Relaxed surfaces of Pt3Si4Ga2 (Imm2)

Miller indices refer to the conventional cell with roughly a = 4.1 Å, b = 12.3 Å, c = 5.8 Å. A slab's termination, or an adsorbate's site, needn't be the most stable one. Unless it was free, the lattice is the bulk crystal's, which may come from another functional.

A (031) slab (8 Ga, 12 Pt and 16 Si atoms), relaxed in r2SCAN with the first 18 atoms held:
36
Lattice="4.0974 0 0 2.0487 10.6674 0 0 0 26.0468" pbc="T T F"
Ga 2.049 1.211 10.468
Si 4.097 4.759 10.486
Ga 2.049 8.301 10.499
Pt 4.097 2.468 11.307
Pt 2.049 5.86 11.269
Pt 4.097 9.506 11.411
Si 4.097 0.059 12.14
Si 2.049 3.558 12.22
Si 4.097 7.104 12.153
Ga 2.049 5.935 13.827
Si 4.097 9.483 13.844
Ga 4.097 2.357 13.857
Pt 2.049 10.585 14.627
Pt 4.097 7.192 14.665
Pt 2.049 3.562 14.769
Si 2.049 1.161 15.511
Si 4.097 4.783 15.499
Si 2.049 8.282 15.578
Ga 2.044 3.561 7.146
Ga 4.092 7.152 7.124
Si 4.093 0.043 7.227
Pt 2.045 1.137 7.941
Pt 2.045 8.415 7.994
Pt 4.095 4.769 8.085
Si 2.047 5.994 8.743
Si 4.096 2.371 8.778
Si 4.095 9.505 8.85
Ga 4.096 0.004 17.184
Si 2.047 3.562 17.213
Ga 4.096 7.097 17.214
Pt 2.048 1.252 18.021
Pt 4.097 4.672 17.989
Pt 2.048 8.306 18.077
Si 4.098 2.36 18.735
Si 2.05 5.91 18.698
Si 4.098 9.51 18.704

A (101) slab (8 Ga, 12 Pt and 16 Si atoms), relaxed in r2SCAN with the first 18 atoms held:
36
Lattice="7.0983 0 0 -3.5491 6.1806 0 0 0 25.9425" pbc="T T F"
Si 4.714 0 10.456
Si 1.203 2.109 10.483
Si 4.752 4.071 10.483
Pt 2.285 0 11.248
Pt -1.137 1.996 11.338
Pt 2.412 4.184 11.338
Si 7.097 0 12.141
Ga 3.545 2.042 12.138
Ga -0.004 4.139 12.138
Si 2.349 0 13.802
Si -1.162 2.109 13.829
Si 2.387 4.071 13.829
Pt 7.018 0 14.594
Pt 3.596 1.996 14.683
Pt 0.047 4.184 14.683
Si 4.732 0 15.487
Ga 1.18 2.042 15.484
Ga -2.369 4.139 15.484
Si 7.07 0 7.287
Si 3.565 2.089 7.294
Si 0.016 4.092 7.294
Pt 4.646 0 7.972
Pt 1.218 2.007 7.98
Pt -2.331 4.174 7.98
Si 2.341 0 8.791
Ga 5.911 2.051 8.79
Ga 2.362 4.13 8.79
Si 7.068 0 17.164
Si 3.563 2.112 17.209
Si 0.014 4.069 17.209
Pt 4.661 0 17.886
Pt 1.213 1.993 18.001
Pt -2.336 4.188 18.001
Si 2.373 0 18.726
Ga 5.897 2.048 18.825
Ga 2.348 4.133 18.825

A (051) slab (10 Ga, 15 Pt and 20 Si atoms), relaxed in r2SCAN with the first 18 atoms held:
45
Lattice="4.0974 0 0 2.0487 15.7538 0 0 0 26.0089" pbc="T T F"
Ga 4.097 0.525 10.866
Si 2.049 6.642 11.255
Pt 2.049 1.932 11.417
Ga 4.097 12.79 11.658
Si 4.097 3.192 12.077
Pt 2.049 14.162 12.292
Si 2.049 9.327 12.401
Si 4.097 15.51 12.745
Pt 4.097 10.57 12.931
Ga 4.097 5.856 13.14
Si 2.049 11.973 13.529
Pt 2.049 7.264 13.691
Ga 2.049 2.368 13.932
Si 4.097 8.523 14.351
Pt 4.097 3.739 14.566
Si 2.049 14.658 14.675
Si 2.049 5.088 15.019
Pt 2.049 0.148 15.205
Ga 4.094 2.226 7.315
Pt 2.046 3.666 7.921
Si 4.091 14.451 7.983
Si 4.095 5.001 8.211
Pt 2.043 15.701 8.411
Ga 2.045 10.945 8.609
Si 2.044 1.348 8.948
Ga 4.095 7.442 9.111
Pt 4.093 12.35 9.172
Si 2.046 13.617 9.782
Pt 2.048 8.77 10.015
Si 2.048 4.058 10.23
Si 4.096 10.129 10.438
Pt 4.097 5.241 10.721
Ga 4.098 11.232 15.427
Si 4.098 1.474 15.763
Pt 2.05 12.629 16.039
Ga 2.05 7.698 16.215
Si 4.099 13.863 16.649
Pt 4.1 9.076 16.788
Si 4.099 4.223 16.953
Si 2.05 10.371 17.143
Pt 2.05 5.471 17.48
Ga 2.05 0.46 17.85
Si 4.1 6.85 17.913
Pt 4.1 2.083 18.07
Si 2.051 3.313 18.583

A (010) slab (6 Ga, 9 Pt and 12 Si atoms), relaxed in r2SCAN:
27
Lattice="4.0974 0 0 0 5.7963 0 0 0 30.7996" pbc="T T F"
Ga 0 1.28 6.98
Si 0 4.366 7.135
Pt 2.049 2.947 7.274
Si 2.049 1.407 9.176
Si 2.049 4.36 9.192
Pt 0 5.694 9.259
Pt 2.049 2.967 11.191
Ga 0 1.462 11.255
Si 0 4.385 11.352
Si 2.049 1.499 13.293
Ga 2.049 4.358 13.343
Pt 0 0.076 13.415
Si 0 1.485 15.4
Pt 2.049 2.835 15.4
Si 0 4.341 15.4
Pt 0 0.076 17.385
Si 2.049 1.499 17.507
Ga 2.049 4.358 17.457
Si 0 4.385 19.448
Ga 0 1.462 19.545
Pt 2.049 2.967 19.609
Pt 0 5.694 21.54
Si 2.049 1.407 21.624
Si 2.049 4.36 21.607
Pt 2.049 2.947 23.526
Si 0 4.366 23.664
Ga 0 1.28 23.819
